Relaxed structures from a DFT study of an adlayer of (CH3)3CN on Si-terminated NbSi2(10-12)

They can include metastable forms and reference structures, such as a clean host or a free molecule. Learned potentials proposed many of the starting structures, and made any amorphous part.

A slab (C28H63N7Nb36Si80), relaxed in rev-vdW-DF2 with the first 60 atoms held:
214
Lattice="14.3393 0 0 -1.4309 14.2677 0 0 0 27.5" pbc="T T F"
Si 10.837 1.617 6
Si 6.56 2.243 6.037
Si -0.275 5.184 6
Si 9.787 5.81 6.037
Si 2.952 8.751 6
Si 13.014 9.377 6.037
Si 6.179 12.318 6
Si 1.902 12.944 6.037
Si 13.782 0.504 6.487
Si 2.67 4.071 6.487
Si 5.897 7.638 6.487
Si 9.124 11.205 6.487
Nb 8.364 0.541 6.881
Si 4.105 1.081 6.863
Nb 11.592 4.108 6.881
Si 7.332 4.648 6.863
Nb 0.479 7.675 6.881
Si 10.559 8.215 6.863
Nb 3.706 11.241 6.881
Si -0.553 11.782 6.863
Nb 0.284 2.986 7.313
Nb 3.511 6.553 7.313
Nb 6.738 10.12 7.313
Nb 9.965 13.687 7.313
Nb 1.702 0.082 7.744
Nb 4.929 3.648 7.744
Nb 8.156 7.215 7.744
Nb 11.384 10.782 7.744
Si 9.119 3.031 7.763
Si 12.346 6.598 7.763
Si 1.234 10.165 7.763
Si 4.461 13.732 7.763
Si 12.238 1.901 8.138
Si 1.126 5.468 8.138
Si 4.353 9.035 8.138
Si 7.58 12.602 8.138
Si 6.803 2.023 8.588
Si 2.526 2.649 8.626
Si 10.03 5.59 8.588
Si 5.753 6.216 8.626
Si 13.257 9.157 8.588
Si 8.981 9.783 8.626
Si 2.145 12.724 8.588
Si 12.208 13.35 8.626
Si 9.748 0.911 9.076
Si 12.975 4.478 9.076
Si 1.863 8.045 9.076
Si 5.09 11.611 9.076
Nb 4.331 0.947 9.47
Si 0.071 1.487 9.451
Nb 7.558 4.514 9.47
Si 3.298 5.054 9.451
Nb 10.785 8.081 9.47
Si 6.525 8.621 9.451
Nb -0.327 11.648 9.47
Si 9.753 12.188 9.451
Nb 10.589 3.393 9.901
Nb -0.523 6.959 9.901
Nb 2.704 10.526 9.901
Nb 5.931 14.093 9.901
Nb 12.007 0.507 10.308
Si 5.076 3.432 10.296
Nb 0.896 4.068 10.336
Si 8.31 6.995 10.3
Nb 4.122 7.649 10.329
Si 11.53 10.569 10.302
Nb 7.345 11.203 10.308
Si 0.428 14.122 10.299
Si 8.236 2.302 10.701
Si 11.441 5.85 10.729
Si 0.334 9.437 10.725
Si 3.564 12.994 10.715
Si 2.745 2.397 11.234
Si 12.832 3.124 11.235
Si 5.961 5.992 11.242
Si 1.735 6.683 11.226
Si 4.947 10.251 11.231
Si 12.396 13.115 11.249
Si 8.189 13.777 11.189
Si 9.174 9.544 11.266
Si 5.76 1.324 11.628
Si 12.233 8.446 11.635
Si 9.004 4.874 11.684
Si 1.097 12.007 11.685
Nb 0.299 1.356 12.02
Nb 3.523 4.906 12.032
Nb 6.758 8.517 12.04
Nb 9.964 12.052 12.034
Si 10.428 1.902 12.161
Si 13.701 5.477 12.168
Si 2.589 9.079 12.169
Si 5.821 12.638 12.166
Nb 3.398 0.174 12.374
Nb 6.616 3.764 12.353
Nb 9.859 7.311 12.355
Nb 13.059 10.884 12.369
Si 12.172 0.119 12.897
Nb 7.989 0.942 12.866
Si 4.39 7.23 12.92
Si 7.642 10.903 12.919
Si 1.201 3.615 12.956
Nb 0.166 8.03 13.017
Nb 3.381 11.602 13.029
Nb 11.269 4.439 13.072
Si 4.301 2.622 13.185
Si 7.516 6.254 13.165
Si 10.766 9.748 13.172
Si -0.379 13.39 13.151
Si 12.756 2.325 13.509
Si 1.557 5.864 13.494
Si 4.844 9.494 13.543
Si 8.107 13.288 13.594
Si 12.034 7.084 13.684
Si 4.177 14.252 13.681
Si 8.72 3.583 13.792
Si 0.802 10.752 13.825
N 4.267 1.222 14.316
N 7.338 4.893 14.307
N 10.739 8.347 14.304
N -0.599 12.064 14.317
N 1.153 7.099 14.613
N 12.136 3.382 14.706
N 4.385 10.699 14.673
H 4.678 4.908 14.942
H 11.011 12.326 15.018
H 8.347 9.032 15.245
H 1.858 1.866 15.35
H 5.384 3.321 15.327
H 9.013 6.548 15.268
H 11.636 10.694 15.295
H 1.248 13.601 15.264
H 12.349 14.248 15.288
H 5.838 6.945 15.41
C 5.32 4.365 15.65
C 6.707 4.978 15.682
C 10.286 8.242 15.732
C 11.656 11.72 15.671
H 6.424 12.255 15.66
C 13.084 12.251 15.679
H 11.581 0.901 15.785
C 3.851 1.105 15.762
H 10.633 6.124 15.791
H 3.403 7.955 15.788
H 10.175 1.98 15.905
H 3.007 3.113 15.881
H 3.362 6.184 15.939
H 6.636 9.802 15.894
H 9.467 10.273 15.851
H 4.886 13.082 15.94
H 2.85 13.265 15.913
H 13.967 1.921 15.984
C 2.696 2.068 16.033
C 9.808 6.822 15.969
C 9.149 9.227 15.972
C 12.958 13.731 16.043
C 1.986 13.934 16.003
C 12.087 3.009 16.145
C 6.496 6.432 16.128
C 1.414 7.14 16.06
C 4.778 10.896 16.091
H -0.424 14.247 16.13
H 7.414 7.013 16.224
H 1.265 9.284 16.17
H 5.994 1.125 16.273
C 11.177 1.779 16.314
H 1.257 4.992 16.319
C 2.922 7.118 16.313
C 5.503 12.234 16.264
H 7.672 3.154 16.391
H -0.295 5.861 16.441
H -0.268 8.425 16.436
H 5.264 8.804 16.452
C 5.74 9.791 16.528
C 13.505 2.683 16.624
H -0.201 3.575 16.589
H 12.189 7.652 16.589
C 0.808 8.404 16.642
H 11.949 9.414 16.607
H -0.483 10.436 16.577
H 2.712 11.429 16.57
C 5.027 1.352 16.748
C 7.565 4.209 16.691
H 10.482 4.329 16.741
H 4.862 4.404 16.651
C 0.772 5.906 16.699
C 11.445 8.453 16.719
C -0.451 11.515 16.748
H 11.24 11.736 16.692
H 8.566 4.647 16.779
H 0.599 11.831 16.756
H 12.106 5.065 16.857
C 11.529 4.141 16.998
H 9.46 6.698 17.006
H 8.743 9.108 16.989
C 3.532 10.835 16.988
H 1.577 13.827 17.02
H 12.434 13.821 17.008
H 2.342 1.965 17.072
H 5.062 2.376 17.128
H 5.989 6.438 17.107
H 3.18 9.801 17.085
H 5.772 12.388 17.321
H 11.078 1.522 17.381
H 3.139 7.197 17.392
H 4.921 0.687 17.619
H 6.054 9.939 17.574
H 13.488 2.301 17.658
H 7.091 4.231 17.685
H 0.966 8.461 17.731
H -0.879 11.713 17.744
H 0.877 5.924 17.796
H 11.061 8.387 17.75
H 3.766 11.213 17.996
H 11.576 3.864 18.064

A slab (C28H63N7Nb36Si80), relaxed in rev-vdW-DF2 with the first 60 atoms held:
214
Lattice="14.3393 0 0 -1.4309 14.2677 0 0 0 27.5" pbc="T T F"
Si 10.837 1.617 6
Si 6.56 2.243 6.037
Si -0.275 5.184 6
Si 9.787 5.81 6.037
Si 2.952 8.751 6
Si 13.014 9.377 6.037
Si 6.179 12.318 6
Si 1.902 12.944 6.037
Si 13.782 0.504 6.487
Si 2.67 4.071 6.487
Si 5.897 7.638 6.487
Si 9.124 11.205 6.487
Nb 8.364 0.541 6.881
Si 4.105 1.081 6.863
Nb 11.592 4.108 6.881
Si 7.332 4.648 6.863
Nb 0.479 7.675 6.881
Si 10.559 8.215 6.863
Nb 3.706 11.241 6.881
Si -0.553 11.782 6.863
Nb 0.284 2.986 7.313
Nb 3.511 6.553 7.313
Nb 6.738 10.12 7.313
Nb 9.965 13.687 7.313
Nb 1.702 0.082 7.744
Nb 4.929 3.648 7.744
Nb 8.156 7.215 7.744
Nb 11.384 10.782 7.744
Si 9.119 3.031 7.763
Si 12.346 6.598 7.763
Si 1.234 10.165 7.763
Si 4.461 13.732 7.763
Si 12.238 1.901 8.138
Si 1.126 5.468 8.138
Si 4.353 9.035 8.138
Si 7.58 12.602 8.138
Si 6.803 2.023 8.588
Si 2.526 2.649 8.626
Si 10.03 5.59 8.588
Si 5.753 6.216 8.626
Si 13.257 9.157 8.588
Si 8.981 9.783 8.626
Si 2.145 12.724 8.588
Si 12.208 13.35 8.626
Si 9.748 0.911 9.076
Si 12.975 4.478 9.076
Si 1.863 8.045 9.076
Si 5.09 11.611 9.076
Nb 4.331 0.947 9.47
Si 0.071 1.487 9.451
Nb 7.558 4.514 9.47
Si 3.298 5.054 9.451
Nb 10.785 8.081 9.47
Si 6.525 8.621 9.451
Nb -0.327 11.648 9.47
Si 9.753 12.188 9.451
Nb 10.589 3.393 9.901
Nb -0.523 6.959 9.901
Nb 2.704 10.526 9.901
Nb 5.931 14.093 9.901
Nb 12.006 0.511 10.333
Si 5.077 3.428 10.305
Nb 0.9 4.077 10.339
Si 8.31 6.996 10.298
Nb 4.111 7.642 10.3
Si 11.54 10.56 10.302
Nb 7.356 11.201 10.315
Si 0.419 14.131 10.297
Si 8.212 2.301 10.732
Si 11.448 5.863 10.717
Si 0.343 9.43 10.726
Si 3.582 12.992 10.695
Si 12.834 3.117 11.239
Si 5.939 5.982 11.238
Si 1.727 6.68 11.226
Si 4.957 10.205 11.17
Si 12.421 13.108 11.224
Si 8.188 13.821 11.226
Si 2.733 2.417 11.276
Si 9.184 9.536 11.258
Si 5.788 1.313 11.641
Si 12.232 8.449 11.647
Si 8.976 4.871 11.684
Si 1.084 12.014 11.659
Nb 0.285 1.36 12.033
Nb 3.534 4.927 12.043
Nb 6.736 8.501 12.023
Nb 9.978 12.033 12.03
Si 10.448 1.935 12.149
Si 13.719 5.498 12.192
Si 2.58 9.086 12.157
Si 5.808 12.591 12.174
Nb 3.412 0.178 12.348
Nb 6.601 3.756 12.369
Nb 9.855 7.302 12.359
Nb 13.065 10.887 12.384
Si 12.301 0.047 12.934
Si 4.418 7.348 12.874
Si 7.546 10.797 12.924
Nb 3.325 11.632 12.868
Nb 8.053 0.873 13.029
Si 1.141 3.677 12.955
Nb 11.25 4.47 13.021
Nb 0.176 8.029 13.03
Si 7.494 6.264 13.139
Si 4.327 2.589 13.203
Si 10.761 9.753 13.185
Si -0.374 13.401 13.159
Si 12.626 2.29 13.523
Si 1.654 5.939 13.541
Si 8.066 13.008 13.496
Si 4.97 9.798 13.576
Si 12.018 7.105 13.697
Si 4.165 14.186 13.663
Si 8.679 3.626 13.832
Si 0.866 10.755 13.792
N 4.309 1.16 14.327
N 7.31 4.953 14.323
N 10.707 8.361 14.326
N -0.545 12.051 14.304
N 7.554 14.166 14.639
N 12.185 3.494 14.654
N 1.223 7.165 14.658
H 4.611 4.967 14.963
H 11.132 12.171 15.03
H 1.896 1.779 15.247
H 8.984 6.547 15.244
H 5.39 3.416 15.308
H 5.691 7.043 15.312
H 8.252 9.094 15.261
H 11.824 10.564 15.319
H 1.289 13.477 15.262
H 12.342 14.146 15.384
H 3.626 8.197 15.492
H -0.292 5.121 15.645
H 2.373 9.449 15.637
C 5.285 4.448 15.659
C 6.646 5.116 15.681
C 10.211 8.273 15.749
C 11.793 11.593 15.691
C -1.148 12.181 15.687
C 3.855 1.012 15.757
H 9.435 10.313 15.793
H 0.086 2.612 15.899
H 3.006 3.016 15.88
H 2.886 13.16 15.939
C 2.687 1.967 15.988
H 10.54 6.141 15.957
C 6.385 6.59 16.036
C 9.71 6.859 16
C 9.082 9.284 15.959
C 2.013 13.83 16.004
C 12.524 3.645 16.082
H 12.481 5.819 16.076
H 3.165 5.852 16.104
H 7.286 7.206 16.072
C 1.669 7.418 16.053
C 2.745 8.51 16.072
H 5.671 13.024 16.149
C -1.32 13.647 16.092
C 7.592 14.066 16.105
H -0.388 14.212 16.127
H 11.141 0.297 16.157
H 7.079 11.941 16.163
H 9.369 12.819 16.198
H 7.511 1.314 16.305
H 9.167 1.931 16.348
C 13.176 5.001 16.304
H -0.122 8.586 16.288
H 13.059 1.569 16.386
C 13.513 2.561 16.508
H 10.447 4.123 16.529
H -0.292 10.357 16.479
C 6.691 12.899 16.546
H 7.567 3.364 16.565
H 1.555 5.31 16.647
H 12.177 7.817 16.552
C 9.031 13.8 16.561
H 5.752 0.498 16.677
C 8.52 1.112 16.682
H 5.435 2.248 16.717
H 4.838 4.444 16.666
C 2.269 6.146 16.663
C -0.282 11.429 16.7
H 11.375 11.6 16.711
H 0.762 11.765 16.688
C 4.973 1.263 16.782
C 7.495 4.44 16.76
H 8.509 4.848 16.806
C 11.333 8.477 16.783
H 11.706 9.499 16.85
C 11.264 3.522 16.945
C 0.475 7.888 16.886
H 2.269 1.841 17
H 10.933 2.477 16.988
H 5.904 6.634 17.027
H 9.258 6.799 17.001
H 8.697 9.218 16.99
H 1.589 13.737 17.015
H 3.066 8.707 17.108
H 12.554 13.693 17.091
H -0.169 7.053 17.174
H 13.494 5.096 17.354
H 13.792 2.679 17.568
H 6.642 12.84 17.645
H 7.023 4.574 17.746
H 2.565 6.327 17.709
H -0.683 11.566 17.717
H 9.101 13.803 17.661
H 8.496 1.094 17.783
H 4.548 1.16 17.794
H 10.952 8.197 17.778
H 0.81 8.399 17.802
H 11.467 3.859 17.975

A slab (C28H63N7Nb36Si80), relaxed in rev-vdW-DF2 with the first 60 atoms held:
214
Lattice="14.3393 0 0 -1.4309 14.2677 0 0 0 27.5" pbc="T T F"
Si 10.837 1.617 6
Si 6.56 2.243 6.037
Si -0.275 5.184 6
Si 9.787 5.81 6.037
Si 2.952 8.751 6
Si 13.014 9.377 6.037
Si 6.179 12.318 6
Si 1.902 12.944 6.037
Si 13.782 0.504 6.487
Si 2.67 4.071 6.487
Si 5.897 7.638 6.487
Si 9.124 11.205 6.487
Nb 8.364 0.541 6.881
Si 4.105 1.081 6.863
Nb 11.592 4.108 6.881
Si 7.332 4.648 6.863
Nb 0.479 7.675 6.881
Si 10.559 8.215 6.863
Nb 3.706 11.241 6.881
Si -0.553 11.782 6.863
Nb 0.284 2.986 7.313
Nb 3.511 6.553 7.313
Nb 6.738 10.12 7.313
Nb 9.965 13.687 7.313
Nb 1.702 0.082 7.744
Nb 4.929 3.648 7.744
Nb 8.156 7.215 7.744
Nb 11.384 10.782 7.744
Si 9.119 3.031 7.763
Si 12.346 6.598 7.763
Si 1.234 10.165 7.763
Si 4.461 13.732 7.763
Si 12.238 1.901 8.138
Si 1.126 5.468 8.138
Si 4.353 9.035 8.138
Si 7.58 12.602 8.138
Si 6.803 2.023 8.588
Si 2.526 2.649 8.626
Si 10.03 5.59 8.588
Si 5.753 6.216 8.626
Si 13.257 9.157 8.588
Si 8.981 9.783 8.626
Si 2.145 12.724 8.588
Si 12.208 13.35 8.626
Si 9.748 0.911 9.076
Si 12.975 4.478 9.076
Si 1.863 8.045 9.076
Si 5.09 11.611 9.076
Nb 4.331 0.947 9.47
Si 0.071 1.487 9.451
Nb 7.558 4.514 9.47
Si 3.298 5.054 9.451
Nb 10.785 8.081 9.47
Si 6.525 8.621 9.451
Nb -0.327 11.648 9.47
Si 9.753 12.188 9.451
Nb 10.589 3.393 9.901
Nb -0.523 6.959 9.901
Nb 2.704 10.526 9.901
Nb 5.931 14.093 9.901
Nb 12.009 0.503 10.327
Si 5.094 3.435 10.328
Nb 0.903 4.076 10.334
Si 8.313 7 10.299
Nb 4.106 7.643 10.295
Si 11.539 10.556 10.302
Nb 7.357 11.192 10.309
Si 0.42 14.13 10.296
Si 8.211 2.305 10.719
Si 11.446 5.868 10.712
Si 0.336 9.431 10.724
Si 3.577 12.993 10.694
Si 12.843 3.116 11.227
Si 5.951 5.973 11.22
Si 1.725 6.683 11.232
Si 4.952 10.206 11.173
Si 12.424 13.106 11.223
Si 8.185 13.805 11.223
Si 2.74 2.424 11.281
Si 9.184 9.533 11.264
Si 5.781 1.334 11.653
Si 8.934 4.897 11.707
Si 12.221 8.446 11.655
Si 1.082 12.014 11.659
Nb 0.289 1.36 12.031
Nb 3.53 4.933 12.043
Nb 6.731 8.502 12.014
Nb 9.986 12.035 12.026
Si 10.495 1.898 12.148
Si 5.796 12.567 12.139
Si 13.732 5.497 12.184
Si 2.575 9.084 12.157
Nb 3.407 0.178 12.347
Nb 9.849 7.295 12.374
Nb 13.059 10.886 12.387
Nb 6.599 3.8 12.49
Si 12.306 0.062 12.942
Si 1.142 3.689 12.95
Si 4.416 7.345 12.867
Si 7.517 10.791 12.918
Nb 3.324 11.633 12.866
Nb 8.043 0.82 13.02
Nb 11.251 4.474 12.985
Nb 0.165 8.034 13.027
Si 4.322 2.588 13.229
Si 7.448 6.31 13.197
Si 10.752 9.751 13.195
Si -0.37 13.4 13.161
Si 12.668 2.313 13.522
Si 8.084 12.975 13.501
Si 8.94 3.263 13.573
Si 1.666 5.956 13.561
Si 4.928 9.753 13.579
Si 12.009 7.108 13.713
Si 4.151 14.187 13.666
Si 0.864 10.753 13.787
N 4.293 1.147 14.335
N 6.873 5.091 14.256
N 10.679 8.355 14.335
N -0.548 12.05 14.306
N 12.209 3.515 14.638
N 7.519 14.112 14.636
N 1.192 7.173 14.669
H 11.124 12.151 15.041
H 4.284 5.069 15.092
H 1.864 1.72 15.237
H 8.853 6.592 15.235
H 8.209 9.131 15.206
H 11.833 10.551 15.331
H 1.297 13.45 15.299
H 5.072 3.518 15.376
H 12.331 14.144 15.381
H 5.42 7.152 15.487
C 6.371 5.201 15.647
H 3.52 8.255 15.568
C 5.004 4.547 15.738
H -0.401 5.235 15.684
C 10.139 8.273 15.745
H 2.263 9.502 15.676
C 11.794 11.581 15.7
C -1.152 12.181 15.689
C 3.839 1.005 15.764
H 9.402 10.33 15.766
H 0.125 2.758 15.936
H 2.933 2.989 15.874
H 10.394 6.124 15.938
C 9.026 9.308 15.924
C 2.645 1.932 15.982
C 9.594 6.874 15.991
H 7.109 7.253 16.009
H 2.907 13.162 15.959
C 2.025 13.82 16.028
H 11.112 0.284 16.134
C 12.499 3.667 16.074
H 12.325 5.828 16.101
C 6.193 6.662 16.096
C 1.552 7.47 16.078
C 2.625 8.566 16.124
C -1.331 13.646 16.09
C 7.56 14.053 16.104
H -0.398 14.211 16.126
H -0.294 8.584 16.153
H 7.049 11.929 16.202
H 9.339 12.808 16.232
H 5.641 13.013 16.176
H 7.471 1.296 16.265
H 9.117 1.932 16.304
H 7.372 3.393 16.283
C 13.067 5.053 16.328
H 13.153 1.619 16.357
H 3.085 5.964 16.354
C 13.538 2.636 16.514
H 10.391 4.048 16.483
H -0.278 10.369 16.489
C 8.479 1.11 16.649
H 5.45 2.262 16.637
C 7.322 4.445 16.587
H 8.337 4.851 16.552
C 6.662 12.894 16.57
C 9.001 13.801 16.564
H 5.712 0.508 16.742
H 1.439 5.365 16.68
H 12.03 7.731 16.668
C -0.279 11.441 16.705
H 11.381 11.586 16.722
H 0.76 11.788 16.695
C 4.955 1.301 16.78
H 4.64 4.535 16.778
C 2.113 6.228 16.777
C 0.306 7.955 16.822
C 11.23 8.465 16.812
H 11.677 9.459 16.826
H 10.937 2.408 16.901
C 11.223 3.466 16.9
H 8.612 9.25 16.944
H 2.225 1.797 16.991
H 9.137 6.822 16.99
H 1.615 13.729 17.045
H 5.866 6.691 17.149
H -0.317 7.116 17.143
H 12.543 13.693 17.088
H 2.914 8.768 17.168
H 13.362 5.153 17.384
H 13.775 2.748 17.584
H 6.959 4.493 17.628
H 8.45 1.115 17.75
H 0.583 8.538 17.714
H -0.684 11.578 17.721
H 6.618 12.855 17.67
H 9.075 13.839 17.663
H 4.523 1.293 17.794
H 10.787 8.284 17.805
H 11.388 3.777 17.945
H 2.256 6.433 17.851

A slab (C32H72N8Nb36Si80), relaxed in rev-vdW-DF2 with the first 60 atoms held:
228
Lattice="14.3393 0 0 -1.4309 14.2677 0 0 0 27.5" pbc="T T F"
Si 10.837 1.617 6
Si 6.56 2.243 6.037
Si -0.275 5.184 6
Si 9.787 5.81 6.037
Si 2.952 8.751 6
Si 13.014 9.377 6.037
Si 6.179 12.318 6
Si 1.902 12.944 6.037
Si 13.782 0.504 6.487
Si 2.67 4.071 6.487
Si 5.897 7.638 6.487
Si 9.124 11.205 6.487
Nb 8.364 0.541 6.881
Si 4.105 1.081 6.863
Nb 11.592 4.108 6.881
Si 7.332 4.648 6.863
Nb 0.479 7.675 6.881
Si 10.559 8.215 6.863
Nb 3.706 11.241 6.881
Si -0.553 11.782 6.863
Nb 0.284 2.986 7.313
Nb 3.511 6.553 7.313
Nb 6.738 10.12 7.313
Nb 9.965 13.687 7.313
Nb 1.702 0.082 7.744
Nb 4.929 3.648 7.744
Nb 8.156 7.215 7.744
Nb 11.384 10.782 7.744
Si 9.119 3.031 7.763
Si 12.346 6.598 7.763
Si 1.234 10.165 7.763
Si 4.461 13.732 7.763
Si 12.238 1.901 8.138
Si 1.126 5.468 8.138
Si 4.353 9.035 8.138
Si 7.58 12.602 8.138
Si 6.803 2.023 8.588
Si 2.526 2.649 8.626
Si 10.03 5.59 8.588
Si 5.753 6.216 8.626
Si 13.257 9.157 8.588
Si 8.981 9.783 8.626
Si 2.145 12.724 8.588
Si 12.208 13.35 8.626
Si 9.748 0.911 9.076
Si 12.975 4.478 9.076
Si 1.863 8.045 9.076
Si 5.09 11.611 9.076
Nb 4.331 0.947 9.47
Si 0.071 1.487 9.451
Nb 7.558 4.514 9.47
Si 3.298 5.054 9.451
Nb 10.785 8.081 9.47
Si 6.525 8.621 9.451
Nb -0.327 11.648 9.47
Si 9.753 12.188 9.451
Nb 10.589 3.393 9.901
Nb -0.523 6.959 9.901
Nb 2.704 10.526 9.901
Nb 5.931 14.093 9.901
Nb 12.003 0.517 10.315
Si 5.079 3.427 10.3
Nb 0.898 4.069 10.334
Si 8.307 6.988 10.294
Nb 4.118 7.651 10.315
Si 11.533 10.561 10.3
Nb 7.353 11.203 10.334
Si 0.422 14.122 10.294
Si 8.217 2.297 10.735
Si 11.446 5.867 10.703
Si 0.332 9.431 10.735
Si 3.561 13 10.703
Si 2.741 2.395 11.224
Si 12.841 3.121 11.226
Si 5.956 5.972 11.222
Si 1.734 6.684 11.225
Si 9.195 9.529 11.224
Si 4.956 10.255 11.226
Si 12.411 13.106 11.222
Si 8.189 13.818 11.225
Si 5.784 1.322 11.628
Si 12.238 8.456 11.628
Si 8.975 4.867 11.686
Si 1.09 12.001 11.686
Nb 0.286 1.357 12.035
Nb 3.521 4.904 12.028
Nb 6.741 8.491 12.035
Nb 9.976 12.038 12.028
Si 10.469 1.933 12.165
Si 13.703 5.488 12.153
Si 2.584 9.067 12.165
Si 5.818 12.622 12.153
Nb 3.401 0.166 12.346
Nb 9.855 7.3 12.346
Nb 6.605 3.749 12.369
Nb 13.059 10.883 12.369
Si 12.289 0.091 12.876
Si 4.404 7.225 12.876
Si 1.215 3.601 12.955
Nb 11.253 4.484 12.999
Si 7.67 10.734 12.955
Nb 3.368 11.618 12.999
Nb 8.06 0.886 13.053
Nb 0.175 8.02 13.053
Si 4.289 2.618 13.174
Si 7.498 6.253 13.154
Si 10.743 9.752 13.174
Si -0.387 13.386 13.154
Si 12.713 2.372 13.534
Si 1.546 5.843 13.485
Si 4.828 9.506 13.534
Si 8 12.977 13.485
Si 12.024 7.107 13.65
Si 4.139 14.241 13.65
Si 8.688 3.603 13.831
Si 0.803 10.737 13.831
N 4.247 1.204 14.291
N 7.314 4.926 14.33
N 10.701 8.338 14.291
N -0.571 12.06 14.33
N 12.208 3.563 14.659
N 1.161 7.027 14.663
N 4.323 10.697 14.659
N 7.615 14.161 14.663
H 4.62 5.052 14.949
H 11.074 12.186 14.949
H 1.814 1.805 15.296
H 5.295 3.453 15.33
H 9.015 6.519 15.286
H 5.975 7.114 15.301
H 8.268 8.939 15.296
H 11.749 10.586 15.33
H 1.13 13.654 15.286
H 12.429 14.247 15.301
H 11.653 0.086 15.401
H 3.768 7.22 15.401
H 10.834 1.67 15.488
H -0.392 5.362 15.526
H 2.948 8.804 15.488
H 6.062 12.497 15.525
C 3.813 1.1 15.73
C 5.254 4.497 15.655
C 6.655 5.081 15.692
C 10.267 8.233 15.73
C 11.708 11.631 15.656
C 13.109 12.214 15.692
H 2.944 3.095 15.777
H 9.398 10.228 15.777
H 10.611 6.087 15.866
H 2.726 13.221 15.866
C 10.939 0.692 15.973
C 2.649 2.054 15.969
H 0.167 2.982 16.014
H 2.617 5.146 15.956
H 12.365 6.005 15.954
C 9.8 6.809 15.992
C 1.708 7.115 16.039
C 3.054 7.826 15.973
C 9.103 9.187 15.969
H 6.621 10.116 16.014
H 9.07 12.28 15.956
H 4.48 13.14 15.953
C 1.915 13.943 15.992
C 8.163 14.249 16.039
C 12.515 3.833 16.083
C 6.488 6.552 16.096
C 4.63 10.967 16.083
C 12.942 13.685 16.096
H 5.948 1.332 16.185
C 13.098 5.234 16.206
H 12.402 8.464 16.185
C 5.213 12.368 16.206
H 7.428 7.059 16.318
H -0.458 14.193 16.318
H 10.353 3.949 16.354
H 2.468 11.082 16.354
H 8.545 1.794 16.494
H 13.242 1.812 16.469
H 7.456 3.26 16.547
H 0.659 8.928 16.494
H 5.357 8.946 16.469
H -0.429 10.394 16.547
C 13.576 2.85 16.585
C 1.994 5.73 16.648
C 5.691 9.984 16.585
C 8.448 12.864 16.648
C 4.983 1.398 16.705
H 4.801 4.542 16.658
C 11.437 8.532 16.705
H 11.255 11.676 16.658
C 7.458 4.336 16.756
H 8.496 4.685 16.807
C -0.426 11.47 16.756
H 0.611 11.819 16.807
C 8.656 0.793 16.926
H 1.097 5.152 16.875
C 0.77 7.926 16.926
H 7.55 12.286 16.875
H 7.666 0.329 17.002
H 11.342 0.822 16.989
H 2.301 1.984 17.012
C 11.244 3.763 16.967
H 5.859 6.6 16.999
H 9.427 6.723 17.024
H -0.219 7.462 17.002
H 3.457 7.956 16.989
H 8.755 9.118 17.012
C 3.359 10.897 16.967
H 12.314 13.734 17
H 1.542 13.857 17.025
H 4.907 2.393 17.157
H 13.417 5.409 17.245
H 11.361 9.527 17.156
H 5.532 12.544 17.244
H 4.994 0.666 17.527
H 11.123 2.789 17.451
H 11.447 7.8 17.527
H 3.238 9.923 17.451
H 2.565 5.853 17.583
H 9.019 12.987 17.583
H 13.795 3.024 17.651
H 6.996 4.484 17.746
H 5.91 10.158 17.651
H -0.889 11.618 17.746
H 11.288 4.526 17.759
H 3.402 11.66 17.759
H 9.074 0.898 17.94
H 1.189 8.031 17.94
